Relaxed crystal structures

Mg3Nb4O12F2 (R-3m), relaxed in r2SCAN:
{"group": "R-3m", "cell": {"a": 7.238, "c": 17.641}, "sites": [["Mg", "9d", 0.5, 0, 0.5], ["Nb", "3b", 0, 0, 0.5], ["Nb", "9e", 0.5, 0, 0], ["O", "18h", 0.1279, 0.8721, 0.6948], ["O", "18h", 0.1338, 0.8662, 0.443], ["F", "6c", 0, 0, 0.1493]]}

Ca3Nb4O12F2 (R-3m), relaxed in r2SCAN:
{"group": "R-3m", "cell": {"a": 7.425, "c": 17.81}, "sites": [["Ca", "9d", 0.5, 0, 0.5], ["Nb", "3b", 0, 0, 0.5], ["Nb", "9e", 0.5, 0, 0], ["O", "18h", 0.1234, 0.8766, 0.6913], ["O", "18h", 0.1304, 0.8696, 0.4417], ["F", "6c", 0, 0, 0.1379]]}

Mg3Ta4O12F2 (R-3m), relaxed in r2SCAN:
{"group": "R-3m", "cell": {"a": 7.249, "c": 17.638}, "sites": [["Mg", "9d", 0.5, 0, 0.5], ["Ta", "3b", 0, 0, 0.5], ["Ta", "9e", 0.5, 0, 0], ["O", "18h", 0.1277, 0.8723, 0.6946], ["O", "18h", 0.1333, 0.8667, 0.4427], ["F", "6c", 0, 0, 0.1496]]}

Ba3Ta4O12F2 (R-3m), relaxed in r2SCAN:
{"group": "R-3m", "cell": {"a": 7.633, "c": 18.316}, "sites": [["Ba", "9d", 0.5, 0, 0.5], ["Ta", "3b", 0, 0, 0.5], ["Ta", "9e", 0.5, 0, 0], ["O", "18h", 0.1186, 0.8814, 0.6874], ["O", "18h", 0.1244, 0.8756, 0.4386], ["F", "6c", 0, 0, 0.1073]]}

BaTa2O6 (Imma), relaxed in r2SCAN:
{"group": "Imma", "cell": {"a": 7.464, "b": 7.555, "c": 10.482}, "sites": [["Ba", "4b", 0, 0, 0.5], ["Ta", "4a", 0, 0, 0], ["Ta", "4c", 0.25, 0.25, 0.25], ["O", "4e", 0, 0.25, 0.9441], ["O", "4e", 0, 0.25, 0.3187], ["O", "16j", 0.1928, 0.0658, 0.1232]]}

SrTa2O6 (Imma), relaxed in r2SCAN:
{"group": "Imma", "cell": {"a": 7.341, "b": 7.533, "c": 10.358}, "sites": [["Sr", "4b", 0, 0, 0.5], ["Ta", "4a", 0, 0, 0], ["Ta", "4c", 0.25, 0.25, 0.25], ["O", "4e", 0, 0.25, 0.9434], ["O", "4e", 0, 0.25, 0.3263], ["O", "16j", 0.1979, 0.0635, 0.1225]]}
